Relaxed surfaces of ScCa2O9Sr6 (P-31m)

Miller indices refer to the conventional cell with roughly a = 6.1 Å, c = 8.7 Å. A slab's termination, or an adsorbate's site, needn't be the most stable one. Unless it was free, the lattice is the bulk crystal's, which may come from another functional.

A (2-1-12) slab (10 Ca, 45 O, 5 Sc and 30 Sr atoms), relaxed in r2SCAN:
90
Lattice="10.5141 0 0 0 10.6155 0 0 0 25.8502" pbc="T T F"
Sr 5.257 5.426 7.388
Sr 5.257 1.739 7.684
Sr 1.733 1.834 7.668
Sr 8.781 1.834 7.668
Sr 1.747 5.421 7.674
Sr 8.767 5.421 7.674
O 0 3.606 7.949
O 3.506 3.646 7.937
O 7.008 3.646 7.937
Ca 1.792 8.847 8
Ca 8.722 8.847 8
O 3.694 10.332 8.042
O 6.82 10.332 8.042
O 0 10.565 7.967
O 3.693 7.303 8.139
O 6.821 7.303 8.139
Sc 5.257 8.813 8.245
O 0 7.179 8.348
Sr 3.523 3.698 10.346
Sr 6.991 3.698 10.346
O 5.257 8.813 10.3
Sr 0 0.051 10.371
Sr 3.485 0.087 10.409
Sr 7.029 0.087 10.409
O 1.768 1.873 10.366
O 5.257 1.858 10.382
O 8.746 1.873 10.366
Sr 0 3.672 10.359
Sc 0 7.105 10.388
Ca 3.493 7.074 10.444
Ca 7.021 7.074 10.444
O 1.644 8.692 10.405
O 8.87 8.692 10.405
O 1.618 5.596 10.471
O 8.896 5.596 10.471
O 5.257 5.471 10.808
O 0 7.077 12.729
O 0 0.101 12.925
O 3.506 0.101 12.925
O 7.008 0.101 12.925
Sr 1.746 1.943 12.939
Sr 5.257 1.946 12.927
Sr 8.768 1.943 12.939
Ca 1.74 5.409 12.925
Sc 5.257 5.409 12.925
Ca 8.774 5.409 12.925
O 3.604 6.974 12.896
O 6.91 6.974 12.896
Sr 1.746 8.874 12.912
Sr 5.257 8.871 12.924
Sr 8.768 8.874 12.912
O 3.604 3.843 12.954
O 6.91 3.843 12.954
O 0 3.741 13.122
O 5.257 5.347 15.042
Sr 3.485 0.115 15.441
Sr 7.029 0.115 15.441
O 1.644 2.125 15.445
O 8.87 2.125 15.445
Ca 3.493 3.743 15.407
Ca 7.021 3.743 15.407
O 1.618 5.221 15.379
O 8.896 5.221 15.379
Sr 0 0.151 15.479
Sc 0 3.713 15.462
Sr 0 7.146 15.491
Sr 3.523 7.12 15.504
Sr 6.991 7.12 15.504
O 1.768 8.944 15.485
O 8.746 8.944 15.485
O 5.257 8.96 15.468
O 5.257 2.005 15.55
O 0 3.638 17.502
Sc 5.257 2.005 17.605
O 3.693 3.515 17.712
O 6.821 3.515 17.712
O 3.694 0.485 17.808
O 6.82 0.485 17.808
O 0 0.253 17.883
Ca 1.792 1.97 17.85
Ca 8.722 1.97 17.85
O 0 7.211 17.901
O 3.506 7.172 17.913
O 7.008 7.172 17.913
Sr 1.747 5.396 18.176
Sr 8.767 5.396 18.176
Sr 1.733 8.983 18.183
Sr 8.781 8.983 18.183
Sr 5.257 9.078 18.166
Sr 5.257 5.392 18.462

A (2-1-11) slab (8 Ca, 36 O, 4 Sc and 24 Sr atoms), relaxed in r2SCAN with the first 30 atoms held:
72
Lattice="10.5141 0 0 5.257 9.2224 0 0 0 27.1527" pbc="T T F"
Ca 7.009 6.226 11.543
Sc 10.514 6.226 11.543
Ca 14.019 6.226 11.543
O 8.89 4.751 12.022
O 12.138 4.751 12.022
O 5.257 4.678 12.232
Sr 3.502 2.872 12.515
Sr 7.013 2.872 12.515
Sr 10.514 2.87 12.52
O 1.752 1.115 12.976
O 5.257 1.115 12.976
O 8.762 1.115 12.976
Sr 5.257 8.582 13.432
Sr 8.759 8.581 13.437
Sr 12.27 8.581 13.437
O 10.514 6.775 13.721
O 6.881 6.702 13.93
O 14.147 6.702 13.93
Sc 5.257 5.227 14.409
Ca 8.762 5.227 14.409
Ca 12.266 5.227 14.409
O 3.633 3.752 14.888
O 6.881 3.752 14.888
O 10.514 3.679 15.098
Sr 1.755 1.873 15.381
Sr 5.257 1.871 15.386
Sr 8.759 1.873 15.381
O 3.505 0.116 15.842
O 7.009 0.116 15.842
O 10.514 0.116 15.842
Sr 10.514 0.399 6.966
O 6.695 8.346 8.347
O 14.333 8.346 8.347
Ca 8.584 7.095 8.719
Ca 12.444 7.095 8.719
Sc 5.257 7.085 9.05
Sr 5.257 3.712 9.257
O 3.648 5.626 9.312
O 6.866 5.626 9.312
Sr 8.789 3.847 9.457
Sr 12.239 3.847 9.457
O 10.514 5.72 9.546
O 3.509 2.246 10.186
O 7.005 2.246 10.186
O 10.514 2.195 10.192
Sr 1.777 0.489 10.375
Sr 8.737 0.489 10.375
Sr 5.257 0.475 10.456
O 5.257 7.779 10.965
O 8.862 7.752 11.027
O 12.166 7.752 11.027
O 5.257 5.713 16.405
Sr 6.97 7.599 16.433
Sr 14.058 7.599 16.433
Sr 10.514 7.575 16.455
O 8.723 5.818 16.784
O 12.305 5.818 16.784
Ca 3.529 4.25 17.158
Ca 6.985 4.25 17.158
Sc 10.514 4.16 17.455
O 5.257 2.687 17.643
O 1.628 2.764 17.653
O 8.886 2.764 17.653
Sr 3.519 1.007 18.416
Sr 6.995 1.007 18.416
Sr 10.514 0.754 18.481
O 7.191 8.515 18.637
O 13.837 8.515 18.637
O 10.514 8.415 18.778
O 10.514 5.216 19.091
Sr 8.743 6.757 19.335
Sr 12.285 6.757 19.335

A (10-12) slab (8 Ca, 36 O, 4 Sc and 24 Sr atoms), relaxed in r2SCAN:
72
Lattice="6.0703 0 0 0 13.6523 0 0 0 28.1926" pbc="T T F"
Sr 4.328 2.716 7.214
Sr 2.518 6.755 7.401
Ca 0.373 10.758 8.01
O 3.237 4.565 8.068
O 5.638 12.757 8.084
O 1.442 8.682 8.373
Sr 1.045 0.71 8.704
O 5.962 2.907 8.982
Sr 5.213 5.343 9.081
O 2.236 11.314 9.172
O 3.988 7.519 9.324
Sc 3.003 9.416 9.42
Sr 4.078 12.788 9.786
Sr 2.021 3.82 9.975
O 2.97 1.506 10.111
O 5.009 10.267 10.055
Ca 0.036 8.192 10.183
O 0.931 5.997 10.655
Sr 5.023 2.413 11.148
O 0.006 0.158 11.24
O 2.119 9.082 11.244
Sr 0.984 11.533 11.204
Ca 3.049 6.808 11.374
O 4.253 4.787 11.487
Sr 2.018 1.084 12.33
O 5.129 7.589 12.437
Sr 4.076 10.115 12.405
O 3.026 12.389 12.407
O 0.935 3.523 12.493
Sc 0.025 5.507 12.457
O 1.907 6.318 13.482
Sr 1.02 8.691 13.526
O 6.068 11.048 13.528
Sr 5.032 13.394 13.486
Ca 3.044 4.189 13.552
O 3.962 1.995 13.731
O 5.143 5.067 14.461
Ca 6.061 2.873 14.64
O 1.128 0.744 14.71
Sr 4.073 7.32 14.707
O 3.037 9.666 14.664
Sr 2.015 12.023 14.667
Sc 3.01 1.555 15.735
O 2.1 3.539 15.7
O 0.009 8.325 15.785
Sr 5.029 10.599 15.788
O 3.976 13.125 15.756
Sr 1.017 5.978 15.862
O 4.853 2.274 16.706
Ca 6.057 0.253 16.819
O 0.916 11.631 16.948
Sr 4.082 4.649 17.045
O 3.029 6.904 16.953
Sr 2.051 9.181 16.989
O 2.104 1.065 17.537
Ca 3 12.522 18.01
O 0.065 5.556 18.081
O 4.096 10.447 18.138
Sr 1.014 3.242 18.217
Sr 5.027 7.926 18.406
Sc 0.033 11.298 18.772
O 5.117 13.195 18.868
O 0.799 9.4 19.021
Sr 3.893 1.719 19.112
O 3.143 4.154 19.21
Sr 1.99 6.352 19.489
O 1.593 12.032 19.819
O 5.868 2.497 20.125
O 3.468 7.957 20.109
Ca 2.662 9.956 20.183
Sr 0.517 0.307 20.791
Sr 4.777 4.346 20.979

A (10-11) slab (12 Ca, 54 O, 6 Sc and 36 Sr atoms), relaxed in r2SCAN with the first 42 atoms held:
108
Lattice="10.6155 0 0 3.4712 11.6338 0 0 0 28.9569" pbc="T T F"
Ca 7.144 1.036 12.229
Sr 11.795 4.931 12.201
Ca 8.88 6.853 12.229
Sr 13.531 10.748 12.201
Sr 4.232 2.962 12.256
Sr 5.968 8.779 12.256
O 9.357 4.521 12.758
O 11.093 10.338 12.758
O 1.837 2.619 12.98
O 3.572 8.436 12.98
O 4.932 0.717 13.201
O 6.667 6.534 13.201
Sr 10.056 2.277 13.703
Ca 7.144 4.203 13.73
Sr 11.792 8.093 13.703
Ca 8.88 10.02 13.73
Sr 2.494 0.308 13.759
Sr 4.229 6.125 13.759
O 7.494 1.91 14.478
O 1.837 5.787 14.48
O 9.23 7.727 14.478
O 3.572 11.604 14.48
O 4.932 3.653 14.592
O 6.667 9.47 14.592
Sc 5.409 1.554 15.23
Sr 10.059 5.443 15.198
Sc 7.144 7.37 15.23
Sr 11.795 11.26 15.198
Sr 2.494 3.481 15.261
Sr 4.229 9.298 15.261
O 7.621 5.271 15.868
O 9.357 11.088 15.868
O 3.323 1.197 15.982
O 10.716 3.137 15.98
O 5.059 7.014 15.982
O 12.452 8.954 15.98
Sr 8.324 2.799 16.701
Ca 5.409 4.721 16.73
Sr 10.059 8.616 16.701
Ca 7.144 10.538 16.73
Sr 0.761 0.831 16.756
Sr 2.497 6.647 16.756
Sr 4.3 6.673 7.515
Sr 9.411 10.406 7.604
Ca 10.151 2.82 7.926
O 5.033 4.721 8.529
O 7.277 10.299 8.535
O 10.874 0.885 8.643
O 2.251 6.395 8.637
Sr 4.911 10.383 8.725
Sr 5.961 2.547 8.899
O 9.977 8.591 8.988
O 8.334 2.709 9.062
Sr 2.813 4.154 9.125
Ca 10.674 6.434 9.245
Sr 7.659 8.022 9.159
Ca 8.796 0.427 9.437
O 5.235 7.887 9.687
O 10.871 3.981 9.927
O 10.092 11.487 10.03
O 3.701 2.097 10.105
O 8.392 5.776 10.236
O 12.56 9.886 10.199
Sr 5.885 5.563 10.577
Sr 2.909 7.653 10.556
Sr 7.721 11.404 10.604
Sr 1.221 1.688 10.667
Sc 8.785 3.79 10.719
Sc 10.606 9.499 10.7
O 6.75 3.362 11.517
O 3.558 5.247 11.546
O 11.103 7.313 11.462
O 5.337 11.048 11.476
O 9.354 1.435 11.554
O 8.405 9.096 11.579
O 5.856 2.352 17.071
O 7.627 8.161 17.122
O 10.762 6.326 17.439
O 8.967 0.494 17.482
O 4.99 10.264 17.531
O 3.189 4.402 17.623
Ca 3.741 2.093 18.234
Ca 5.523 7.836 18.238
Sr 13.023 9.912 18.324
Sr 6.551 0.214 18.357
Sr 8.403 6.003 18.379
Sr 11.318 3.901 18.49
O 1.543 1.454 18.891
O 8.922 3.626 18.915
O 5.734 5.596 18.861
O 10.576 9.494 18.876
O 3.336 7.59 19.074
O 7.583 11.558 19.135
Sc 5.473 11.08 19.415
Sc 3.708 5.071 19.538
Sr 11.51 7.387 19.736
Sr 9.462 1.303 20.144
O 4.397 3.3 20.137
O 6.032 9.159 20.063
Sr 6.843 3.763 20.217
O 1.771 5.171 20.243
O 3.628 10.756 20.233
Sr 8.43 9.074 20.299
O 6.982 1.391 20.406
O 9.331 6.772 20.484
Ca 4.137 8.762 21.041
Sr 4.829 1.245 21.301
Sr 10.525 5.263 21.9
